Relaxed structures from a DFT study of these cases, among others:
- the reaction Hf(C2H5)* + F* + C2H6(g) → Hf(C2H5)2* + HF(g) at a top Hf atom (originally bonded to 6 F) on HfF4(100)
- the reaction Hf(C2H5)2* + 2 F* → Hf vacancy + HfF2(C2H5)2(g) at a top Hf atom (originally bonded to 6 F) on HfF4(100)
- the reaction Hf* + 4 F* → Hf vacancy + HfF4(g) at a top Hf atom (originally bonded to 6 F) on HfF4(100)
- the reaction Hf* + 4 F* + 2 C2H6(g) → Hf vacancy + HfF2(C2H5)2(g) + 2 HF(g) at a top Hf atom (originally bonded to 6 F) on HfF4(100)
- the etch reaction HfF4(s) + 2 C2H6(g) → HfF2(C2H5)2(g) + 2 HF(g) of bulk HfF4 (C2/c)
- the reaction Hf(C2H5)* + F* + Zn(C2H5)2(g) → Hf(C2H5)2* + ZnF(C2H5)(g) at a top Hf atom (originally bonded to 6 F) on HfF4(100)
- the reaction Hf* + 4 F* + 2 Zn(C2H5)2(g) → Hf vacancy + HfF2(C2H5)2(g) + 2 ZnF(C2H5)(g) at a top Hf atom (originally bonded to 6 F) on HfF4(100)
- a top Hf atom (originally bonded to 6 F) carrying 1 C2H5 (the surface has 1 F fewer) on HfF4(100)

They can include metastable forms and reference structures, such as a clean host or a free molecule. Learned potentials proposed many of the starting structures, and made any amorphous part.

A slab (C4F126H10Hf32), relaxed in r2SCAN+rVV10 with the first 54 atoms held:
172
Lattice="12.5099 0 0 -3.1301 12.1119 0 0 0 32.5" pbc="T T F"
F 6.862 3.337 6
F -0.847 4.198 6.009
F -0.958 9.393 6
F 3.844 10.254 6.009
F 12.185 1.041 6.611
F 3.534 3.062 6.595
F 4.365 7.097 6.611
F 8.224 9.118 6.595
F 9.27 5.714 6.898
F 1.45 11.769 6.898
F 7.005 0.626 7.086
F -0.815 6.682 7.086
F 9.272 3.13 7.294
F 1.452 9.186 7.294
Hf 7.364 2.529 7.61
Hf 10.753 4.718 7.566
Hf -0.456 8.585 7.61
Hf 2.933 10.774 7.566
F 1.586 2.205 8.095
F 6.276 8.261 8.095
F 4.196 5.037 8.199
F 8.885 11.093 8.199
F 5.468 2.561 8.308
F 10.158 8.617 8.308
F 11.482 2.902 8.389
F 3.661 8.958 8.389
Hf -0.117 1.059 8.47
Hf 3.429 3.119 8.461
Hf 4.573 7.115 8.47
Hf 8.118 9.175 8.461
F 7.421 4.031 8.985
F -0.319 5.206 9.028
F -0.399 10.087 8.985
F 4.371 11.262 9.028
F 1.973 4.347 9.243
F 6.662 10.404 9.243
F 10.512 0.708 9.254
F 3.602 1.217 9.28
F 8.157 1.512 9.276
F 6.129 6.044 9.302
F 2.691 6.764 9.254
F 8.292 7.274 9.28
F 0.337 7.568 9.277
F -1.691 12.1 9.302
F 9.638 5.04 9.384
F 1.818 11.096 9.384
F 0.243 1.979 10.409
F 4.248 3.604 10.396
Hf 7.881 5.522 10.368
Hf 1.084 5.927 10.354
F 4.932 8.034 10.41
F 8.938 9.661 10.396
Hf 0.06 11.578 10.368
Hf 5.774 11.983 10.354
F 7.147 0.315 11.396
F 0.61 4.203 11.441
F 6.289 4.604 11.417
F 2.782 5.405 11.409
F -0.661 6.363 11.422
F -1.536 10.64 11.411
F 7.461 11.455 11.431
F 4.662 0.398 11.498
F 2.28 0.899 11.539
F 9.43 1.514 11.509
F 8.662 3.909 11.452
F 9.347 6.44 11.522
F 6.975 6.98 11.517
F 1.625 7.58 11.502
F 0.855 9.981 11.461
F 5.299 10.26 11.467
Hf 0.912 2.275 12.34
F 2.784 3.068 12.335
Hf 4.381 4.427 12.303
Hf 5.606 8.323 12.336
Hf 9.08 10.478 12.31
F -0.005 0.384 12.353
F 4.691 6.451 12.357
F 7.472 9.139 12.357
F 5.171 2.578 12.736
F 11.418 2.569 12.695
F 3.614 8.649 12.724
F 9.849 8.623 12.751
Hf 5.953 0.715 13.1
F 7.555 2.066 13.106
Hf 9.431 2.879 13.112
F 10.352 4.749 13.061
Hf 10.663 6.764 13.13
F -0.269 8.134 13.083
Hf 1.61 8.918 13.126
F 2.506 10.818 13.109
F 0.892 3.631 13.906
F 5.688 4.767 13.93
F 3.188 4.868 13.944
F -2.128 10.817 13.928
F 4.511 11.822 13.853
F 3.99 0.55 13.975
F 9.759 0.982 13.987
F 8.086 4.2 13.994
F -0.224 5.808 13.985
F 8.748 6.57 14.041
F 1.922 7.023 13.975
F 6.324 7.264 14.036
F 5.624 9.641 13.972
F 0.258 10.26 13.984
F 7.87 10.921 14.01
F 1.568 1.218 14.064
F 6.085 1.374 15.029
F 10.182 3.205 15.036
Hf 6.101 11.357 15.026
Hf 1.49 5.27 15.101
Hf 7.13 5.663 15.099
F -1.703 7.547 15.057
F 2.302 9.225 15.063
Hf -0.66 11.742 15.08
F 2.266 3.599 16.02
F 8.313 0.778 16.107
F 6.742 3.857 16.136
F 4.496 10.49 16.114
F -0.169 4.472 16.156
F 8.865 5.187 16.231
F 0.577 6.852 16.191
F 6.921 9.857 16.244
F -1.019 9.952 16.162
F 1.11 11.285 16.166
F -2.452 11.954 16.216
F 2.886 6.022 16.319
F 5.501 6.035 16.275
F 10.606 0.108 16.356
F 2.776 1.135 16.441
F 7.634 7.251 16.397
Hf 6.883 1.996 16.984
Hf 10.468 4.135 16.958
Hf -0.853 8.061 16.962
Hf 2.642 10.164 16.989
F 4.885 2.343 17.073
F 11.58 2.326 17.096
F 9.627 8.573 17.068
F 8.83 2.874 17.249
F 3.56 8.362 17.238
F 6.243 0.066 17.344
F 10.86 6.161 17.301
F 0.957 9.004 17.341
Hf 11.987 0.512 17.799
Hf 7.744 8.717 17.765
Hf 2.908 2.689 17.86
F 3.951 4.436 17.986
Hf 4.256 6.519 18.057
F 5.859 8.213 18.105
F 8.471 10.613 18.222
F 1.232 1.144 18.42
F 1.432 3.705 18.519
F 6.904 2.183 18.848
F 10.585 4.054 18.824
F -0.997 8.214 18.832
H 6.64 5.479 18.92
F 2.696 10.225 18.872
H 1.614 6.966 18.964
F 10.956 0.797 19.343
F 3.6 1.91 19.432
C 2.542 6.564 19.374
C 5.781 5.831 19.525
F 8.238 8.122 19.473
H 4.133 8.086 19.761
H 2.309 5.645 19.908
H 5.228 3.775 20.041
H 6.172 6.697 20.072
C 3.258 7.594 20.256
C 5.416 4.73 20.529
H 2.631 8.445 20.515
H 4.517 4.983 21.098
H 3.677 7.151 21.158
H 6.215 4.56 21.255

A slab (C4F126H10Hf32), relaxed in r2SCAN+rVV10 with the first 54 atoms held:
172
Lattice="12.5099 0 0 -3.1301 12.1119 0 0 0 32.5" pbc="T T F"
F 6.862 3.337 6
F -0.847 4.198 6.009
F -0.958 9.393 6
F 3.844 10.254 6.009
F 12.185 1.041 6.611
F 3.534 3.062 6.595
F 4.365 7.097 6.611
F 8.224 9.118 6.595
F 9.27 5.714 6.898
F 1.45 11.769 6.898
F 7.005 0.626 7.086
F -0.815 6.682 7.086
F 9.272 3.13 7.294
F 1.452 9.186 7.294
Hf 7.364 2.529 7.61
Hf 10.753 4.718 7.566
Hf -0.456 8.585 7.61
Hf 2.933 10.774 7.566
F 1.586 2.205 8.095
F 6.276 8.261 8.095
F 4.196 5.037 8.199
F 8.885 11.093 8.199
F 5.468 2.561 8.308
F 10.158 8.617 8.308
F 11.482 2.902 8.389
F 3.661 8.958 8.389
Hf -0.117 1.059 8.47
Hf 3.429 3.119 8.461
Hf 4.573 7.115 8.47
Hf 8.118 9.175 8.461
F 7.421 4.031 8.985
F -0.319 5.206 9.028
F -0.399 10.087 8.985
F 4.371 11.262 9.028
F 1.973 4.347 9.243
F 6.662 10.404 9.243
F 10.512 0.708 9.254
F 3.602 1.217 9.28
F 8.157 1.512 9.276
F 6.129 6.044 9.302
F 2.691 6.764 9.254
F 8.292 7.274 9.28
F 0.337 7.568 9.277
F -1.691 12.1 9.302
F 9.638 5.04 9.384
F 1.818 11.096 9.384
F 0.243 1.979 10.409
F 4.248 3.604 10.396
Hf 7.881 5.522 10.368
Hf 1.084 5.927 10.354
F 4.932 8.034 10.41
F 8.938 9.661 10.396
Hf 0.06 11.578 10.368
Hf 5.774 11.983 10.354
F 7.146 0.324 11.395
F 8.664 3.901 11.442
F 0.611 4.202 11.443
F 6.291 4.603 11.42
F 2.782 5.403 11.405
F -0.66 6.365 11.419
F -1.536 10.64 11.413
F 7.461 11.454 11.432
F 4.663 0.398 11.499
F 2.279 0.897 11.54
F 9.428 1.51 11.515
F 9.346 6.44 11.52
F 6.975 6.98 11.519
F 1.627 7.58 11.501
F 0.858 9.982 11.46
F 5.297 10.261 11.466
Hf 0.913 2.273 12.34
F 2.785 3.064 12.334
Hf 4.38 4.427 12.301
F 4.689 6.451 12.349
Hf 5.605 8.323 12.335
Hf 9.08 10.478 12.311
F -0.005 0.383 12.354
F 7.472 9.138 12.36
F 5.173 2.58 12.743
F 11.418 2.567 12.696
F 3.614 8.65 12.726
F 9.849 8.624 12.75
F 10.358 4.748 13.05
Hf 5.953 0.715 13.102
F 7.554 2.071 13.128
Hf 9.431 2.882 13.109
Hf 10.664 6.766 13.128
F -0.269 8.137 13.078
Hf 1.609 8.919 13.127
F 2.509 10.819 13.115
F 4.523 11.827 13.836
F 0.89 3.626 13.908
F 5.675 4.773 13.937
F 3.18 4.873 13.93
F -2.13 10.818 13.933
F 3.984 0.554 13.97
F 9.766 0.99 13.998
F 8.09 4.223 13.959
F -0.224 5.806 13.977
F 8.757 6.574 14.038
F 1.919 7.022 13.969
F 6.311 7.257 14.039
F 5.625 9.641 13.973
F 0.256 10.267 13.976
F 7.869 10.92 14.013
F 1.563 1.217 14.072
F 6.073 1.337 15.044
F 10.166 3.218 15.039
Hf 6.099 11.363 15.024
Hf 1.486 5.268 15.094
Hf 7.135 5.659 15.089
F -1.695 7.547 15.056
F 2.286 9.222 15.065
Hf -0.655 11.742 15.081
F 2.298 3.6 16.001
F 8.309 0.775 16.118
F 6.769 3.812 16.076
F 4.472 10.511 16.091
F -0.173 4.468 16.152
F 8.851 5.188 16.247
F 0.577 6.857 16.18
F -0.999 9.953 16.157
F 1.12 11.287 16.165
F -2.445 11.945 16.232
F 2.89 6.007 16.3
F 5.568 5.985 16.347
F 7.649 7.287 16.336
F 6.886 9.863 16.255
F 10.609 0.101 16.363
F 2.785 1.133 16.454
Hf 6.873 1.992 16.99
Hf 10.463 4.134 16.965
Hf -0.852 8.065 16.966
F 9.627 8.607 17.033
Hf 2.647 10.157 16.993
F 11.568 2.318 17.109
F 4.873 2.4 17.073
F 3.587 8.349 17.17
F 8.828 2.868 17.262
F 10.86 6.165 17.298
F 6.224 0.07 17.383
F 0.961 9.009 17.357
Hf 7.746 8.703 17.743
Hf 11.987 0.503 17.806
Hf 2.893 2.701 17.857
F 3.913 4.488 18.081
Hf 4.222 6.549 18.082
F 5.86 8.16 18.091
F 8.451 10.597 18.24
F 1.235 1.147 18.422
F 1.377 3.708 18.432
H 1.564 6.529 18.563
F 6.87 2.239 18.846
F 10.576 4.064 18.831
F -1.036 8.245 18.828
F 2.799 10.157 18.871
C 2.384 6.749 19.265
F 10.975 0.788 19.362
F 8.281 7.956 19.378
F 3.578 1.987 19.459
H 2.274 7.819 19.5
H 6.426 5.809 19.609
C 5.404 6.123 19.882
H 4.949 5.233 20.333
H 2.342 4.86 20.375
C 2.179 5.926 20.541
H 6.113 8.07 20.597
H 1.164 6.035 20.931
C 5.473 7.25 20.923
H 4.488 7.676 21.132
H 2.866 6.239 21.328
H 5.878 6.901 21.876

A slab (C4F126H10Hf32), relaxed in r2SCAN+rVV10 with the first 54 atoms held:
172
Lattice="12.5099 0 0 -3.1301 12.1119 0 0 0 32.5" pbc="T T F"
F 6.862 3.337 6
F -0.847 4.198 6.009
F -0.958 9.393 6
F 3.844 10.254 6.009
F 12.185 1.041 6.611
F 3.534 3.062 6.595
F 4.365 7.097 6.611
F 8.224 9.118 6.595
F 9.27 5.714 6.898
F 1.45 11.769 6.898
F 7.005 0.626 7.086
F -0.815 6.682 7.086
F 9.272 3.13 7.294
F 1.452 9.186 7.294
Hf 7.364 2.529 7.61
Hf 10.753 4.718 7.566
Hf -0.456 8.585 7.61
Hf 2.933 10.774 7.566
F 1.586 2.205 8.095
F 6.276 8.261 8.095
F 4.196 5.037 8.199
F 8.885 11.093 8.199
F 5.468 2.561 8.308
F 10.158 8.617 8.308
F 11.482 2.902 8.389
F 3.661 8.958 8.389
Hf -0.117 1.059 8.47
Hf 3.429 3.119 8.461
Hf 4.573 7.115 8.47
Hf 8.118 9.175 8.461
F 7.421 4.031 8.985
F -0.319 5.206 9.028
F -0.399 10.087 8.985
F 4.371 11.262 9.028
F 1.973 4.347 9.243
F 6.662 10.404 9.243
F 10.512 0.708 9.254
F 3.602 1.217 9.28
F 8.157 1.512 9.276
F 6.129 6.044 9.302
F 2.691 6.764 9.254
F 8.292 7.274 9.28
F 0.337 7.568 9.277
F -1.691 12.1 9.302
F 9.638 5.04 9.384
F 1.818 11.096 9.384
F 0.243 1.979 10.409
F 4.248 3.604 10.396
Hf 7.881 5.522 10.368
Hf 1.084 5.927 10.354
F 4.932 8.034 10.41
F 8.938 9.661 10.396
Hf 0.06 11.578 10.368
Hf 5.774 11.983 10.354
F 7.153 0.322 11.411
F 8.666 3.902 11.446
F 0.61 4.199 11.449
F 6.288 4.604 11.403
F 2.777 5.401 11.415
F -0.66 6.36 11.415
F -1.538 10.647 11.414
F 7.463 11.459 11.433
F 4.664 0.397 11.496
F 2.283 0.908 11.535
F 9.432 1.516 11.51
F 9.351 6.433 11.522
F 6.977 6.989 11.499
F 1.628 7.571 11.513
F 0.846 9.976 11.463
F 5.297 10.266 11.466
Hf 0.916 2.273 12.344
Hf 4.382 4.43 12.302
F 4.686 6.454 12.348
Hf 5.606 8.328 12.329
Hf 9.079 10.477 12.315
F 0 0.382 12.357
F 2.787 3.072 12.351
F 7.472 9.147 12.354
F 5.171 2.574 12.724
F 11.427 2.559 12.718
F 3.613 8.65 12.721
F 9.858 8.622 12.744
Hf 5.943 0.717 13.11
F 7.554 2.061 13.14
Hf 9.433 2.874 13.11
F 10.373 4.741 13.059
Hf 10.672 6.76 13.125
F -0.263 8.126 13.08
Hf 1.612 8.919 13.13
F 2.495 10.818 13.093
F 0.91 3.63 13.926
F 8.105 4.219 13.95
F 5.708 4.761 13.885
F -2.13 10.815 13.933
F 4.476 11.82 13.889
F 3.978 0.531 13.971
F 9.748 0.968 13.985
F 3.197 4.877 13.97
F -0.206 5.805 13.984
F 8.774 6.58 14.025
F 1.929 7.027 14.013
F 6.362 7.274 13.978
F 5.616 9.648 13.975
F 0.249 10.24 14.004
F 7.864 10.916 14.023
F 1.574 1.217 14.07
F 6.025 1.394 15.047
F 10.158 3.191 15.046
F 2.323 9.242 15.05
Hf 6.088 11.359 15.037
Hf 1.487 5.264 15.116
Hf 7.148 5.671 15.059
F -1.69 7.541 15.06
Hf -0.665 11.734 15.094
F 8.278 0.796 16.104
F 2.283 3.616 16.07
F 6.745 3.852 16.066
F -0.189 4.452 16.147
F 5.478 6.091 16.095
F 4.498 10.499 16.142
F 8.87 5.205 16.215
F 0.573 6.826 16.218
F -1.063 9.952 16.184
F 1.09 11.257 16.174
F -2.466 11.987 16.204
F 7.611 7.294 16.321
F 6.894 9.856 16.267
F 10.576 0.106 16.379
F 2.882 5.998 16.405
F 2.798 1.137 16.461
Hf 6.842 2.011 16.985
Hf 10.446 4.125 16.968
Hf -0.872 8.053 16.973
Hf 2.648 10.138 16.992
F 11.549 2.308 17.133
F 9.596 8.525 17.091
F 4.849 2.499 17.159
F 3.558 8.311 17.168
F 6.18 0.073 17.325
F 8.785 2.894 17.252
F 10.865 6.148 17.322
F 0.944 8.998 17.313
Hf 11.973 0.485 17.813
Hf 7.703 8.685 17.768
Hf 2.827 2.656 17.92
Hf 4.317 6.468 17.997
F 5.805 8.191 18.138
F 8.455 10.587 18.204
F 3.665 4.515 18.281
H 7.119 5.961 18.323
F 1.25 1.049 18.437
F 1.253 3.579 18.497
H 6.192 4.499 18.465
F 10.532 4.055 18.836
C 6.209 5.547 18.789
F -1.033 8.255 18.835
F 6.907 2.091 18.856
F 2.754 10.154 18.87
H 1.472 6.095 19.136
H 1.454 7.856 19.338
F 10.984 0.768 19.383
F 3.554 1.933 19.498
F 8.189 8.149 19.497
C 1.829 6.926 19.76
C 3.362 6.966 19.883
C 6.393 5.567 20.312
H 3.681 7.925 20.308
H 7.364 5.162 20.609
H 3.7 6.195 20.588
H 6.325 6.579 20.719
H 1.339 6.8 20.729
H 5.629 4.962 20.802

A slab (C4F126H10Hf32), relaxed in r2SCAN+rVV10 with the first 54 atoms held:
172
Lattice="12.5099 0 0 -3.1301 12.1119 0 0 0 32.5" pbc="T T F"
F 6.862 3.337 6
F -0.847 4.198 6.009
F -0.958 9.393 6
F 3.844 10.254 6.009
F 12.185 1.041 6.611
F 3.534 3.062 6.595
F 4.365 7.097 6.611
F 8.224 9.118 6.595
F 9.27 5.714 6.898
F 1.45 11.769 6.898
F 7.005 0.626 7.086
F -0.815 6.682 7.086
F 9.272 3.13 7.294
F 1.452 9.186 7.294
Hf 7.364 2.529 7.61
Hf 10.753 4.718 7.566
Hf -0.456 8.585 7.61
Hf 2.933 10.774 7.566
F 1.586 2.205 8.095
F 6.276 8.261 8.095
F 4.196 5.037 8.199
F 8.885 11.093 8.199
F 5.468 2.561 8.308
F 10.158 8.617 8.308
F 11.482 2.902 8.389
F 3.661 8.958 8.389
Hf -0.117 1.059 8.47
Hf 3.429 3.119 8.461
Hf 4.573 7.115 8.47
Hf 8.118 9.175 8.461
F 7.421 4.031 8.985
F -0.319 5.206 9.028
F -0.399 10.087 8.985
F 4.371 11.262 9.028
F 1.973 4.347 9.243
F 6.662 10.404 9.243
F 10.512 0.708 9.254
F 3.602 1.217 9.28
F 8.157 1.512 9.276
F 6.129 6.044 9.302
F 2.691 6.764 9.254
F 8.292 7.274 9.28
F 0.337 7.568 9.277
F -1.691 12.1 9.302
F 9.638 5.04 9.384
F 1.818 11.096 9.384
F 0.243 1.979 10.409
F 4.248 3.604 10.396
Hf 7.881 5.522 10.368
Hf 1.084 5.927 10.354
F 4.932 8.034 10.41
F 8.938 9.661 10.396
Hf 0.06 11.578 10.368
Hf 5.774 11.983 10.354
F 7.155 0.325 11.416
F 8.657 3.899 11.445
F 6.286 4.603 11.418
F 2.784 5.401 11.407
F -0.672 6.339 11.402
F -1.533 10.645 11.408
F 7.473 11.461 11.409
F 4.674 0.397 11.494
F 2.286 0.908 11.524
F 9.415 1.506 11.538
F 0.615 4.201 11.458
F 9.333 6.445 11.528
F 6.973 6.984 11.513
F 1.638 7.575 11.501
F 0.851 9.992 11.485
F 5.299 10.264 11.459
F 0.008 0.384 12.344
Hf 0.91 2.267 12.334
F 2.779 3.07 12.343
Hf 4.383 4.425 12.31
Hf 5.607 8.326 12.335
Hf 9.08 10.482 12.303
F 4.686 6.452 12.358
F 7.471 9.148 12.36
F 11.414 2.565 12.716
F 3.61 8.642 12.709
F 9.845 8.63 12.736
F 5.162 2.568 12.757
F 10.354 4.754 13.043
F -0.268 8.129 12.991
Hf 5.958 0.705 13.113
Hf 9.417 2.894 13.128
Hf 10.655 6.778 13.115
Hf 1.616 8.91 13.132
F 2.499 10.81 13.116
F 7.544 2.079 13.171
F 3.974 0.488 13.939
F 0.879 3.598 13.938
F 5.666 4.777 13.933
F 3.144 4.872 13.939
F -2.099 10.805 13.924
F 4.506 11.819 13.888
F 9.757 1.008 14.036
F 1.598 1.218 14.04
F 8.086 4.273 13.957
F -0.233 5.791 13.964
F 1.875 7.032 14.003
F 6.332 7.268 14.028
F 5.613 9.654 13.954
F 7.882 10.989 13.96
F 8.805 6.61 14.109
F 0.271 10.158 14.098
F -1.598 7.619 15.007
Hf 6.133 11.342 15.05
F 6.022 1.326 15.064
F 10.132 3.248 15.059
Hf 1.428 5.241 15.072
Hf 7.109 5.694 15.133
F 2.428 9.22 15.058
Hf -0.656 11.735 15.084
F 8.294 0.784 16.107
F 2.28 3.66 16.104
F 6.763 3.79 16.054
F -0.206 4.432 16.148
F 7.098 9.805 16.055
F -2.464 12.096 16.134
F 2.904 6.062 16.23
F 0.565 6.777 16.236
F 4.57 10.476 16.169
F 1.166 11.286 16.157
F 8.798 5.207 16.304
F 5.494 5.938 16.29
F -1.021 10.06 16.293
F 2.831 1.138 16.423
F 7.526 7.311 16.435
F 10.562 0.072 16.462
Hf 6.872 1.99 16.984
Hf 10.424 4.15 16.986
Hf -0.866 8.085 16.952
F 9.647 8.561 16.975
Hf 2.686 10.172 16.971
F 4.86 2.43 17.111
F 11.517 2.335 17.162
F 1.019 8.953 17.23
F 8.804 2.874 17.29
F 10.845 6.175 17.259
F 3.71 8.341 17.267
F 6.241 0.056 17.393
Hf 12.016 0.505 17.81
Hf 7.768 8.816 17.833
Hf 2.885 2.621 17.904
Hf 3.865 6.461 18.029
H 6.201 7.324 18.095
F 3.886 4.452 18.233
F 8.835 10.62 18.153
F 1.298 1.158 18.39
H 6.814 4.965 18.527
F 6.295 9.811 18.534
F 1.443 3.698 18.564
F 6.853 2.216 18.847
F -0.937 8.211 18.823
F 10.538 4.119 18.856
F 2.663 10.122 18.852
C 5.81 6.833 19.005
H 1.411 6.307 19.219
F 11.093 0.74 19.424
C 6.651 5.62 19.387
F 8.527 8.082 19.393
F 3.625 1.92 19.485
C 2.375 6.707 19.569
H 7.626 5.888 19.798
H 5.731 7.578 19.803
H 2.209 7.777 19.755
H 6.135 5.016 20.136
H 2.894 4.915 20.725
C 2.78 5.991 20.871
H 3.722 6.374 21.272
H 2.025 6.128 21.649

A slab (C4F126H10Hf32), relaxed in r2SCAN+rVV10 with the first 54 atoms held:
172
Lattice="12.5099 0 0 -3.1301 12.1119 0 0 0 32.5" pbc="T T F"
F 6.862 3.337 6
F -0.847 4.198 6.009
F -0.958 9.393 6
F 3.844 10.254 6.009
F 12.185 1.041 6.611
F 3.534 3.062 6.595
F 4.365 7.097 6.611
F 8.224 9.118 6.595
F 9.27 5.714 6.898
F 1.45 11.769 6.898
F 7.005 0.626 7.086
F -0.815 6.682 7.086
F 9.272 3.13 7.294
F 1.452 9.186 7.294
Hf 7.364 2.529 7.61
Hf 10.753 4.718 7.566
Hf -0.456 8.585 7.61
Hf 2.933 10.774 7.566
F 1.586 2.205 8.095
F 6.276 8.261 8.095
F 4.196 5.037 8.199
F 8.885 11.093 8.199
F 5.468 2.561 8.308
F 10.158 8.617 8.308
F 11.482 2.902 8.389
F 3.661 8.958 8.389
Hf -0.117 1.059 8.47
Hf 3.429 3.119 8.461
Hf 4.573 7.115 8.47
Hf 8.118 9.175 8.461
F 7.421 4.031 8.985
F -0.319 5.206 9.028
F -0.399 10.087 8.985
F 4.371 11.262 9.028
F 1.973 4.347 9.243
F 6.662 10.404 9.243
F 10.512 0.708 9.254
F 3.602 1.217 9.28
F 8.157 1.512 9.276
F 6.129 6.044 9.302
F 2.691 6.764 9.254
F 8.292 7.274 9.28
F 0.337 7.568 9.277
F -1.691 12.1 9.302
F 9.638 5.04 9.384
F 1.818 11.096 9.384
F 0.243 1.979 10.409
F 4.248 3.604 10.396
Hf 7.881 5.522 10.368
Hf 1.084 5.927 10.354
F 4.932 8.034 10.41
F 8.938 9.661 10.396
Hf 0.06 11.578 10.368
Hf 5.774 11.983 10.354
F 7.163 0.314 11.431
F 8.663 3.892 11.425
F 6.284 4.602 11.414
F 2.776 5.404 11.426
F -0.653 6.354 11.432
F -1.533 10.655 11.412
F 7.468 11.462 11.425
F 4.666 0.387 11.51
F 2.285 0.922 11.514
F 9.437 1.512 11.511
F 0.611 4.201 11.453
F 9.346 6.44 11.52
F 6.972 6.978 11.512
F 1.628 7.575 11.501
F 0.849 9.967 11.451
F 5.298 10.261 11.455
Hf 0.916 2.275 12.337
F 2.784 3.083 12.35
Hf 4.383 4.427 12.313
Hf 5.606 8.327 12.334
F 7.473 9.139 12.346
Hf 9.076 10.481 12.306
F 0.005 0.389 12.363
F 4.685 6.451 12.364
F 5.173 2.572 12.738
F 11.429 2.564 12.723
F 3.607 8.632 12.716
F 9.865 8.627 12.717
F 10.36 4.747 13.032
Hf 5.955 0.71 13.127
F 7.558 2.061 13.144
Hf 9.427 2.877 13.102
Hf 10.652 6.77 13.132
F -0.256 8.104 13.091
Hf 1.609 8.919 13.113
F 2.513 10.807 13.087
F 0.9 3.635 13.942
F 8.077 4.251 13.896
F 5.679 4.772 13.918
F 5.595 9.67 13.942
F -2.132 10.813 13.92
F 4.02 0.531 13.991
F 9.75 0.96 13.998
F 1.651 1.241 14.019
F 3.182 4.847 14.005
F -0.272 5.791 14.047
F 8.77 6.596 14.04
F 1.906 6.992 13.985
F 6.354 7.282 14.012
F 0.24 10.245 13.962
F 7.874 10.906 13.998
F 4.462 11.838 13.971
F 10.114 3.209 15.022
F -1.726 7.616 15.05
F 2.313 9.209 15.032
F 6.055 1.433 15.07
Hf 1.451 5.277 15.1
Hf 7.153 5.672 15.078
Hf 6.134 11.332 15.069
Hf -0.671 11.728 15.072
F 6.761 3.815 16.039
F 0.699 0.086 16.072
F 1.106 11.222 16.116
F 8.368 0.792 16.169
F 2.219 3.623 16.156
F -0.144 4.433 16.227
F 8.855 5.136 16.195
F 5.502 6.073 16.175
F 0.55 6.851 16.201
F 6.89 9.707 16.154
F -1.083 9.996 16.18
F 4.524 10.499 16.181
F 2.855 5.992 16.41
F 7.676 7.222 16.405
F 7.528 12.061 16.401
F 2.918 1.089 16.484
Hf 6.921 1.994 16.975
Hf 10.458 4.085 16.972
Hf -0.905 8.079 16.977
Hf 2.639 10.141 16.968
F 11.369 2.244 17.053
F 3.546 8.327 17.15
F 4.871 2.563 17.155
F 10.819 6.159 17.211
F 9.592 8.66 17.2
F 6.168 0.09 17.273
F 8.765 2.912 17.349
F 0.928 8.998 17.315
Hf 2.966 2.61 17.831
Hf 7.658 8.677 17.814
Hf 12.085 0.421 17.875
Hf 4.223 6.462 18.011
F 1.066 2.014 18.149
F 5.773 8.055 18.12
H 5.952 4.43 18.213
F 8.007 10.587 18.348
F 3.257 4.533 18.393
F -2.076 11.552 18.575
H 6.881 5.807 18.734
F 6.835 2.053 18.848
F 10.648 4.113 18.835
F 2.694 10.211 18.844
C 5.915 5.306 18.875
F -0.937 8.056 18.851
F 11.173 0.958 19.428
F 3.465 1.885 19.484
F 8.146 7.9 19.452
H 2.371 7.574 19.697
C 3.369 7.149 19.888
H 4.307 9.093 20.212
C 5.811 4.808 20.321
H 4.9 4.228 20.487
H 3.191 6.236 20.477
H 6.649 4.157 20.583
C 4.196 8.138 20.724
H 5.197 7.751 20.928
H 5.802 5.636 21.03
H 3.726 8.347 21.689
